Relaxed structures from a DFT study of interstitial O in a stack of orthorhombic Hf0.5Zr0.5O2 between TiN(111) electrodes

They can include metastable forms and reference structures, such as a clean host or a free molecule. Learned potentials proposed many of the starting structures, and made any amorphous part.

A periodic cell (Hf36N60O144Ti80Zr36, net moment 1.8 μB), relaxed in r2SCAN:
356
Lattice="15.1531 0 0 0 10.5307 0 -2.4378 1.1262 24.9902" pbc="T T T"
Ti 1.125 2.742 0.031
Ti 10.179 2.747 0.011
Ti 4.112 2.831 0.02
Ti 1.124 8.013 0.035
Ti 4.124 8.098 0.015
Ti 2.696 0.155 0.073
Ti 2.687 5.418 0.066
N 7.208 1.07 1.048
N 10.242 6.28 0.992
N 1.142 1.006 1.13
N 10.276 1.004 1.083
N 13.281 1.033 1.085
N 4.18 1.065 1.121
N 11.748 3.645 1.056
N 2.627 3.66 1.134
N 5.671 3.706 1.072
N 8.715 3.68 1.058
N 14.767 3.651 1.084
N 1.143 6.277 1.13
N 4.173 6.327 1.12
N 7.199 6.331 1.063
N 13.264 6.28 1.061
N 2.631 8.925 1.144
N 8.72 8.926 1.068
N 11.768 8.9 1.089
N 14.781 8.924 1.113
N 5.681 8.967 1.093
Ti 10.239 4.565 2.23
Ti 8.719 7.172 2.226
Ti 2.652 1.931 2.329
Ti 5.682 1.937 2.267
Ti 8.71 1.913 2.267
Ti 11.767 1.91 2.269
Ti 14.771 1.9 2.306
Ti 1.141 4.54 2.314
Ti 7.208 4.539 2.255
Ti 13.272 4.52 2.26
Ti 4.168 4.558 2.322
Ti 2.651 7.189 2.336
Ti 5.686 7.208 2.262
Ti 11.752 7.174 2.252
Ti 14.775 7.164 2.311
Ti 1.13 9.806 2.323
Ti 4.183 9.825 2.322
Ti 7.208 9.812 2.267
Ti 10.246 9.819 2.302
Ti 13.276 9.776 2.291
N 5.69 0.18 3.518
N 8.734 0.163 3.506
N 7.208 2.797 3.496
N 10.239 2.781 3.501
N 13.261 2.779 3.524
N 5.687 5.44 3.511
N 8.73 5.427 3.48
N 11.746 5.411 3.487
N 14.775 5.414 3.535
N 10.244 8.047 3.501
N 13.255 8.047 3.539
N 7.215 8.063 3.498
N 11.757 10.677 3.53
N 1.141 2.784 3.557
N 4.168 2.79 3.551
N 2.651 5.42 3.567
N 1.128 8.05 3.568
N 4.166 8.055 3.553
N 2.652 10.68 3.566
N 14.773 10.682 3.553
Ti 7.223 1.01 4.717
Ti 8.736 3.672 4.712
Ti 11.735 3.666 4.749
Ti 7.209 6.297 4.7
Ti 10.241 6.315 4.735
Ti 13.237 6.274 4.737
Ti 8.729 8.934 4.726
Ti 1.155 1.028 4.81
Ti 4.166 1.036 4.791
Ti 10.241 1.043 4.77
Ti 13.23 1 4.771
Ti -0.376 3.653 4.753
Ti 2.668 3.686 4.82
Ti 5.68 3.653 4.755
Ti 1.157 6.282 4.819
Ti 4.17 6.287 4.806
Ti -0.389 8.937 4.812
Ti 2.653 8.934 4.826
Ti 5.69 8.931 4.76
Ti 11.749 8.924 4.796
N 5.729 1.923 5.943
N 8.733 1.909 5.931
N 10.232 4.507 5.923
N 7.223 4.562 5.871
N 13.222 4.554 5.932
N 5.701 7.187 5.937
N 8.726 7.17 5.917
N 10.24 9.803 5.947
N 7.216 9.851 5.912
N -0.383 1.918 5.968
N 2.676 1.876 6.013
N 11.748 1.92 5.954
N 1.149 4.541 5.988
N 4.195 4.519 5.989
N 2.65 7.148 5.999
N -0.401 7.169 5.962
N 11.735 7.184 5.957
N 1.124 9.807 5.979
N 4.183 9.797 5.969
N 13.239 9.828 6.051
Ti 7.249 2.85 7.012
Ti -0.438 5.407 7.039
Ti 5.769 5.407 7.005
Ti 8.73 5.402 7.018
Ti 11.681 5.438 7.043
Ti 7.217 8.104 6.985
Ti 5.683 10.71 7.029
Ti 1.131 2.802 7.122
Ti 4.24 2.777 7.149
Ti 10.264 2.754 7.119
Ti 13.286 2.831 7.05
Ti 10.226 8.039 7.112
Ti 13.237 8.019 7.091
Ti 4.213 8.065 7.133
Ti 8.73 10.683 7.058
Ti 11.707 10.739 7.128
Ti -0.386 10.75 7.072
Ti 2.703 5.358 7.191
Ti 1.098 8.05 7.159
Ti 2.672 10.567 7.196
O 5.874 3.666 8.208
O 13.233 6.155 8.22
O 7.235 6.336 8.164
O 5.841 8.983 8.152
O 1.212 1.123 8.344
O -0.579 3.584 8.413
O 8.728 3.642 8.429
O 10.091 6.232 8.404
O 1.116 6.335 8.356
O 4.253 0.92 8.483
O 9.914 1.061 8.512
O 8.716 8.812 8.457
O -0.648 8.448 8.748
Zr 2.692 2.243 9.539
Zr 10.35 4.503 9.631
Zr 0.766 4.704 9.59
Zr 2.602 7.544 9.573
Zr 10.435 9.827 9.582
Zr 0.633 9.992 9.561
Zr 8.056 1.882 9.727
Zr 13.068 1.758 9.799
Zr 4.912 4.468 9.817
Zr 8.017 7.2 9.81
Zr 4.803 9.675 9.772
Zr 13.124 7.317 9.888
O 6.633 0.626 10.625
O 6.634 3.207 10.743
O 11.714 3.27 10.66
O 6.61 5.888 10.711
O 6.583 8.483 10.729
O 11.692 5.898 10.758
O 11.696 8.584 10.792
O 11.668 0.647 10.856
O 1.712 0.727 10.99
O 1.406 3.283 10.974
O -0.808 5.66 10.984
O 9.128 5.832 11.034
O 1.77 5.979 11.04
O 1.269 8.545 11
O 9.14 0.57 11.114
O 4 2.939 11.14
O 9.193 3.203 11.096
O -0.865 10.863 11.068
O 9.151 8.43 11.191
O 3.911 8.186 11.26
O 14.035 2.893 11.397
O 4.331 10.739 11.575
O 4.379 5.434 11.662
O 13.94 8.104 11.674
Hf 5.503 1.824 12.005
Hf 7.712 4.515 11.976
Hf 12.908 4.502 11.962
Hf 5.464 7.113 12.042
Hf 7.719 9.794 11.962
Hf 10.544 1.908 12.068
Hf 10.569 7.148 12.057
Hf 2.653 9.727 12.138
Hf 12.864 9.785 12.136
Hf 0.44 1.84 12.192
Hf 2.7 4.468 12.187
Hf 0.454 7.052 12.227
O 6.864 0.699 13.251
O 11.846 0.67 13.348
O 6.443 3.332 13.268
O 11.583 3.321 13.253
O 11.889 5.931 13.279
O 6.869 5.962 13.278
O 6.431 8.599 13.266
O 11.47 8.572 13.327
O 1.383 3.203 13.483
O 1.74 5.816 13.513
O 1.375 8.461 13.494
O 1.737 11.109 13.48
O 8.867 4.012 13.715
O 9.504 1.408 13.804
O 9.502 6.647 13.772
O 8.807 9.309 13.773
O -0.653 1.334 13.887
O 4.506 1.431 13.901
O 3.751 3.971 13.944
O -0.662 6.492 13.928
O 4.503 6.704 13.945
O 3.734 9.26 13.931
O -1.316 9.317 13.976
Zr 12.87 2.245 14.621
Zr 7.81 2.271 14.575
Zr 5.437 4.896 14.571
Zr 10.518 4.877 14.575
Zr 7.814 7.538 14.565
Zr 12.88 7.513 14.619
Zr 10.467 10.135 14.621
Zr 5.417 10.152 14.563
Zr 2.816 2.193 14.732
Zr 2.795 7.47 14.739
Zr 0.352 4.778 14.758
Zr 0.393 10.103 14.768
O 6.471 3.522 15.85
O 6.839 0.872 15.854
O 11.856 0.875 15.919
O 11.486 3.496 15.87
O 6.851 6.136 15.861
O 11.862 6.14 15.869
O 6.456 8.777 15.851
O 11.495 8.769 15.893
O 1.745 0.884 16.012
O 1.429 3.501 16.041
O 1.756 6.16 16.032
O 1.407 8.78 16.043
O 8.853 2.841 16.345
O 8.857 8.109 16.335
O -1.213 2.842 16.365
O 4.431 5.449 16.369
O 9.483 5.457 16.352
O -1.252 8.073 16.427
O 4.419 10.723 16.362
O 9.46 10.731 16.387
O 3.817 2.828 16.454
O -0.63 5.451 16.488
O 3.808 8.103 16.455
O -0.64 10.74 16.496
Hf 5.49 1.916 17.112
Hf 10.493 1.921 17.148
Hf 7.825 4.548 17.131
Hf 12.848 4.539 17.14
Hf 5.484 7.179 17.102
Hf 10.504 7.189 17.124
Hf 7.799 9.811 17.132
Hf 2.793 4.565 17.225
Hf 2.794 9.823 17.23
Hf 12.845 9.809 17.169
Hf 0.407 1.922 17.271
Hf 0.402 7.177 17.275
O 6.493 3.252 18.405
O 11.499 3.285 18.427
O 6.816 5.895 18.43
O 11.849 5.916 18.421
O 6.473 8.52 18.42
O 11.489 8.543 18.438
O 6.813 11.16 18.445
O 1.728 5.826 18.533
O 1.732 11.103 18.519
O 11.84 11.175 18.461
O 1.431 3.204 18.596
O 1.432 8.469 18.592
O 4.427 1.36 18.792
O 4.418 6.628 18.775
O 9.462 1.401 18.893
O -1.269 3.99 18.886
O 3.82 3.973 18.922
O 8.831 4.01 18.917
O 9.46 6.645 18.853
O 3.814 9.247 18.933
O -1.273 9.266 18.91
O 8.822 9.28 18.886
O -0.635 1.365 19.009
O -0.633 6.625 19.017
Zr 7.821 2.242 19.745
Zr 12.85 2.261 19.716
Zr 5.443 4.881 19.669
Zr 10.478 4.907 19.686
Zr 7.825 7.489 19.7
Zr 12.849 7.53 19.715
Zr 5.43 10.158 19.693
Zr 10.456 10.158 19.71
Zr 2.867 2.178 19.781
Zr 0.362 4.817 19.794
Zr 2.876 7.437 19.784
Zr 0.371 10.088 19.788
O 1.688 0.96 21.041
O 6.424 3.56 20.998
O 11.871 6.183 21.045
O 11.405 3.553 21.052
O 4.189 5.789 21.111
O 1.694 6.223 21.059
O 6.76 6.16 21.095
O 6.417 8.795 21.06
O 11.433 8.829 21.059
O 4.173 11.049 21.135
O 6.73 11.437 21.105
O 11.895 11.457 21.082
O 1.406 3.599 21.237
O 1.395 8.86 21.232
O 8.916 8.21 21.322
O -1.263 2.993 21.392
O 3.868 3.098 21.42
O 9.396 5.629 21.37
O -1.26 8.252 21.399
O 3.86 8.347 21.428
O 9.414 10.916 21.372
O 8.839 2.934 21.473
O -0.731 5.53 21.486
O -0.715 10.796 21.487
Hf 7.886 9.805 22.118
Hf 0.268 1.949 22.166
Hf 5.324 2.007 22.226
Hf 7.872 4.627 22.168
Hf 2.846 4.741 22.229
Hf 0.259 7.199 22.18
Hf 5.343 7.234 22.219
Hf 2.825 9.969 22.216
Hf 10.482 2.016 22.263
Hf 12.778 4.65 22.277
Hf 10.459 7.263 22.268
Hf 12.799 9.905 22.266
O 12.221 3.031 23.612
O 11.102 5.646 23.572
O 4.634 5.675 23.605
O 12.252 8.307 23.623
O 11.012 10.934 23.608
O 4.772 11.05 23.644
O 6.377 3.048 23.655
O 1.655 5.741 23.673
O 1.656 11.017 23.662
O 0.236 3.045 23.849
O 7.798 10.996 23.768
O 0.248 8.323 23.851
Ti 10.806 3.912 24.908
Ti 4.756 4 24.912
Ti 9.34 6.489 24.905
Ti 6.221 6.565 24.919
Ti 12.374 6.555 24.94
Ti 10.867 9.185 24.93
Ti 4.715 9.272 24.912
Ti 9.361 1.193 24.984
Ti 3.244 1.29 24.982
Ti 6.334 1.26 24.987
Ti 12.355 1.283 24.957
Ti 3.257 6.584 24.964
Ti 7.823 9.199 24.98

A periodic cell (Hf36N60O145Ti80Zr36), relaxed in HSE06:
357
Lattice="15.1531 0 0 0 10.5307 0 -2.4378 1.1262 24.9902" pbc="T T T"
Ti 8.939 0.122 0.012
Ti 12.004 0.077 0.011
Ti 5.858 0.191 0.011
Ti 1.301 2.801 0.021
Ti 10.311 2.761 0.045
Ti 4.264 2.854 0.043
Ti 5.876 5.498 -0.002
Ti 1.303 8.067 0.021
Ti 4.272 8.099 0.042
Ti 10.441 8.116 0.042
Ti 2.921 0.216 0.07
Ti 2.926 5.466 0.054
N 10.426 6.327 1.013
N 10.454 1.035 1.08
N 1.334 1.06 1.101
N 4.374 1.113 1.117
N 7.393 1.1 1.066
N 13.445 1.083 1.07
N 2.809 3.714 1.117
N 5.86 3.734 1.076
N 8.891 3.718 1.089
N 11.898 3.661 1.065
N 14.934 3.713 1.064
N 1.331 6.33 1.098
N 13.433 6.336 1.069
N 4.363 6.371 1.125
N 7.394 6.35 1.089
N 11.933 8.926 1.117
N 2.821 8.986 1.127
N 5.862 8.989 1.096
N 8.909 8.951 1.099
N 14.959 8.984 1.093
Ti 10.398 4.608 2.208
Ti 13.448 4.571 2.248
Ti 5.856 7.215 2.245
Ti 8.895 7.235 2.241
Ti -0.212 1.92 2.255
Ti 5.833 1.941 2.264
Ti 2.839 1.98 2.299
Ti 8.879 1.975 2.271
Ti 11.963 1.977 2.251
Ti 7.418 4.537 2.272
Ti 1.333 4.577 2.258
Ti 4.345 4.635 2.291
Ti -0.221 7.189 2.281
Ti 2.841 7.241 2.303
Ti 11.941 7.226 2.275
Ti 1.307 9.85 2.262
Ti 7.423 9.814 2.275
Ti 13.443 9.824 2.259
Ti 4.382 9.897 2.292
Ti 10.392 9.874 2.288
N -0.19 0.203 3.497
N 2.845 0.194 3.528
N 5.87 0.216 3.519
N 8.898 0.199 3.517
N 11.938 0.188 3.499
N 1.32 2.838 3.51
N 4.333 2.824 3.534
N 7.367 2.827 3.491
N 10.409 2.814 3.488
N 13.444 2.836 3.486
N -0.198 5.467 3.489
N 2.838 5.465 3.53
N 5.862 5.472 3.507
N 8.904 5.454 3.482
N 11.927 5.456 3.475
N 1.314 8.094 3.507
N 4.358 8.09 3.527
N 7.39 8.099 3.506
N 10.419 8.09 3.51
N 13.431 8.096 3.522
Ti 1.348 1.099 4.744
Ti 7.388 1.055 4.691
Ti 13.42 1.074 4.714
Ti -0.193 3.692 4.697
Ti 8.899 3.692 4.736
Ti 11.909 3.726 4.683
Ti 1.321 6.311 4.723
Ti 7.371 6.324 4.699
Ti 10.383 6.31 4.74
Ti -0.213 8.961 4.725
Ti 4.327 1.08 4.815
Ti 10.434 1.071 4.759
Ti 5.831 3.669 4.756
Ti 2.86 3.753 4.771
Ti 4.348 6.328 4.794
Ti 13.452 6.336 4.77
Ti 8.938 8.948 4.75
Ti 2.857 8.995 4.774
Ti 5.879 8.953 4.772
Ti 11.931 8.977 4.768
N 5.883 1.942 5.935
N 8.88 1.95 5.921
N -0.22 1.993 5.872
N 11.953 1.956 5.88
N 10.422 4.522 5.899
N 1.316 4.58 5.918
N 7.386 4.595 5.867
N 13.404 4.58 5.874
N 2.847 7.192 5.894
N 5.872 7.213 5.927
N 8.889 7.205 5.891
N -0.231 7.27 5.904
N 1.332 9.827 5.882
N 4.356 9.824 5.938
N 7.419 9.893 5.948
N 10.425 9.865 5.88
N 13.447 9.871 5.95
N 2.832 1.907 5.978
N 4.358 4.551 5.968
N 11.935 7.231 5.958
Ti -0.131 10.784 6.886
Ti 1.269 2.811 7.045
Ti 10.481 2.825 6.999
Ti 7.333 2.888 7.001
Ti 13.486 2.891 6.987
Ti 5.935 5.42 6.995
Ti -0.273 5.507 6.979
Ti 8.923 5.467 6.956
Ti 11.883 5.463 7.001
Ti 1.352 8.017 6.971
Ti 7.383 8.078 6.989
Ti 10.409 8.116 7.03
Ti 5.796 10.73 7.024
Ti 8.924 10.8 7.019
Ti 4.359 2.78 7.129
Ti 2.839 5.462 7.076
Ti 4.381 8.098 7.131
Ti 11.944 10.766 7.06
Ti 13.508 8.156 7.182
Ti 2.827 10.497 7.21
O -0.345 3.666 8.225
O 5.952 3.706 8.237
O 13.383 6.161 8.186
O 7.412 6.301 8.164
O 6.017 9.02 8.192
O 1.246 1.057 8.263
O 10.395 6.025 8.32
O 1.198 6.414 8.266
O 8.862 3.535 8.378
O 4.314 0.928 8.47
O 8.995 8.38 8.561
O 8.933 0.454 8.951
O 14.201 8.417 9.111
Zr 0.985 4.693 9.435
Zr 10.484 9.769 9.435
Zr 2.65 2.16 9.54
Zr 2.585 7.608 9.506
Zr 0.442 9.922 9.483
Zr 10.279 4.42 9.633
Zr 12.799 1.656 9.799
Zr 7.863 1.879 9.81
Zr 4.825 4.451 9.823
Zr 4.799 9.691 9.774
Zr 7.833 7.276 9.903
Zr 13.009 7.113 9.971
O 6.476 0.636 10.689
O 11.533 3.143 10.707
O 6.469 5.893 10.741
O 6.447 3.236 10.835
O 11.555 5.735 10.85
O 11.528 8.42 10.758
O 6.421 8.515 10.813
O 11.434 0.53 10.876
O 1.509 0.669 10.921
O 1.27 3.23 10.911
O 1.153 8.519 10.925
O 9 5.835 10.957
O 1.688 5.975 10.978
O -1.07 10.802 10.994
O 3.877 2.91 11.145
O 9.03 3.222 11.069
O -0.937 5.605 11.068
O 13.859 2.803 11.338
O 3.796 8.199 11.257
O 8.935 8.383 11.368
O 8.885 0.689 11.486
O 4.171 10.759 11.529
O 4.263 5.409 11.652
O 13.748 8.009 11.755
Hf 12.79 4.406 12.012
Hf 7.575 4.522 12.008
Hf 0.296 1.813 12.126
Hf 5.346 1.816 12.073
Hf 10.364 1.869 12.147
Hf 2.573 4.436 12.133
Hf 5.302 7.098 12.084
Hf 10.412 7.094 12.076
Hf 2.515 9.72 12.077
Hf 12.69 9.708 12.118
Hf 7.589 9.794 12.09
Hf 0.339 7.034 12.178
O 11.71 0.657 13.347
O 6.316 3.315 13.328
O 11.388 3.31 13.311
O 6.706 5.94 13.319
O 11.748 5.917 13.33
O 6.282 8.563 13.348
O 11.3 8.558 13.33
O 6.675 0.678 13.352
O 1.266 3.188 13.415
O 1.247 8.475 13.434
O 1.594 11.106 13.431
O 1.614 5.819 13.455
O 8.725 3.981 13.731
O 13.764 3.969 13.84
O 9.333 6.608 13.793
O -0.793 1.293 13.859
O 4.328 1.386 13.933
O 3.62 3.944 13.936
O 3.599 9.239 13.923
O 8.636 9.306 13.916
O 9.407 1.419 14.002
O -0.728 6.561 13.98
O 4.335 6.663 13.966
O 13.669 9.303 13.981
Zr 12.731 2.218 14.626
Zr 7.663 2.255 14.636
Zr 5.284 4.869 14.603
Zr 10.366 4.859 14.6
Zr 7.664 7.513 14.621
Zr 12.743 7.485 14.605
Zr 5.258 10.121 14.626
Zr 2.64 2.186 14.695
Zr 0.245 4.811 14.721
Zr 2.635 7.478 14.705
Zr 0.244 10.095 14.708
Zr 10.334 10.126 14.659
O 6.687 0.858 15.917
O 11.723 0.853 15.909
O 6.319 3.504 15.887
O 11.353 3.484 15.887
O 6.684 6.121 15.897
O 11.719 6.119 15.886
O 11.345 8.738 15.906
O 6.298 8.753 15.908
O 1.601 0.848 15.972
O 1.265 3.473 15.985
O 1.615 6.116 15.983
O 1.249 8.747 15.985
O -1.401 2.801 16.392
O 8.691 2.826 16.408
O 4.293 5.417 16.419
O 9.333 5.436 16.374
O -1.421 8.046 16.433
O 8.688 8.066 16.404
O 4.278 10.689 16.42
O 3.643 2.792 16.461
O -0.768 5.414 16.48
O 3.635 8.069 16.461
O -0.774 10.705 16.465
O 9.346 10.686 16.466
Hf 5.315 7.159 17.145
Hf 0.25 1.894 17.222
Hf 5.316 1.894 17.155
Hf 10.347 1.892 17.163
Hf 2.631 4.528 17.209
Hf 7.67 4.535 17.166
Hf 12.698 4.528 17.16
Hf 0.243 7.152 17.218
Hf 10.358 7.158 17.15
Hf 2.619 9.792 17.216
Hf 7.655 9.79 17.174
Hf 12.706 9.786 17.157
O 6.331 3.245 18.43
O 11.685 5.89 18.433
O 11.692 11.157 18.444
O 1.273 3.213 18.528
O 11.348 3.266 18.461
O 1.579 5.841 18.503
O 6.653 5.886 18.464
O 1.272 8.478 18.523
O 6.317 8.509 18.462
O 11.346 8.524 18.466
O 1.577 11.112 18.499
O 6.654 11.147 18.49
O 4.277 1.352 18.878
O 9.321 1.374 18.933
O -1.425 3.984 18.899
O 3.646 3.973 18.947
O 4.269 6.622 18.864
O 9.31 6.61 18.903
O -1.426 9.257 18.907
O 8.673 9.253 18.938
O -0.785 1.356 18.975
O 8.676 3.99 18.952
O -0.787 6.62 18.98
O 3.641 9.25 18.956
Zr 2.662 2.186 19.748
Zr 7.657 2.22 19.738
Zr 12.717 2.243 19.71
Zr 0.206 4.831 19.747
Zr 5.285 4.864 19.695
Zr 10.332 4.874 19.709
Zr 2.659 7.451 19.741
Zr 7.667 7.475 19.715
Zr 12.713 7.515 19.718
Zr 5.274 10.14 19.733
Zr 10.333 10.135 19.706
Zr 0.207 10.094 19.753
O 6.263 3.529 21
O 1.55 6.187 21.048
O 11.721 6.161 21.014
O 11.748 11.436 21.024
O 1.548 11.454 21.046
O 11.274 3.527 21.109
O 1.256 3.555 21.121
O 6.645 6.135 21.116
O 1.254 8.82 21.121
O 6.264 8.779 21.085
O 11.294 8.798 21.108
O 6.637 11.421 21.134
O 4.12 5.642 21.256
O 4.121 10.924 21.282
O -1.385 2.97 21.37
O 3.68 2.956 21.422
O -0.86 5.521 21.441
O 9.272 5.561 21.417
O -1.382 8.235 21.372
O 3.676 8.217 21.415
O 8.734 8.173 21.361
O -0.854 10.781 21.447
O 9.314 10.843 21.394
O 8.684 2.89 21.467
Hf 0.116 1.935 22.159
Hf 10.316 1.949 22.213
Hf 2.673 4.622 22.168
Hf 7.718 4.555 22.204
Hf 0.117 7.201 22.16
Hf 5.218 7.228 22.235
Hf 10.281 7.199 22.224
Hf 7.748 9.793 22.16
Hf 2.677 9.883 22.172
Hf 5.236 2.026 22.278
Hf 12.674 4.655 22.288
Hf 12.673 9.915 22.286
O 6.501 3.086 23.624
O 11.152 5.693 23.59
O 11.115 10.957 23.59
O 12.408 3.109 23.683
O 1.867 5.741 23.713
O 4.942 5.757 23.699
O 12.439 8.372 23.688
O 1.864 11.011 23.716
O 5.019 11.079 23.721
O 0.435 3.088 23.793
O 0.442 8.36 23.796
O 7.969 11.004 23.794
Ti 12.534 1.395 24.935
Ti 10.97 3.993 24.931
Ti 4.967 4.071 24.913
Ti 12.546 6.664 24.929
Ti 4.913 9.346 24.932
Ti 9.545 6.51 24.974
Ti 6.401 6.588 24.971
Ti 11.056 9.246 24.966
